Relaxed point defects in Pd3Ge (Pnma)

Each is one defect in a periodic cell, named by the atoms that it adds and removes. Nearby atoms may have rearranged, and its site needn't be the most stable one. Unless it was free, the lattice is the bulk crystal's, which may come from another functional.

One interstitial He atom (Ge4HePd12), relaxed in r2SCAN with the lattice free:
17
Lattice="0.1331 0.0112 4.7943 6.8688 0.009 0.1693 0.0309 7.6751 0.0116" pbc="T T T"
He 0.14 3.913 0.057
Ge 2.667 2.041 0.409
Pd 4.752 3.342 0.555
Pd 6.871 6.3 0.629
Pd 4.683 0.545 0.752
Pd 1.475 0.519 1.974
Pd 3.433 5.836 2.075
Pd 1.532 3.345 2.249
Ge 6.265 2.041 2.278
Pd 5.766 4.495 2.826
Ge 1.028 5.803 2.773
Pd 3.864 2.006 2.991
Pd 5.814 7.326 3.081
Pd 2.599 7.304 4.305
Pd 0.41 1.547 4.427
Pd 2.522 4.513 4.521
Ge 4.613 5.809 4.645
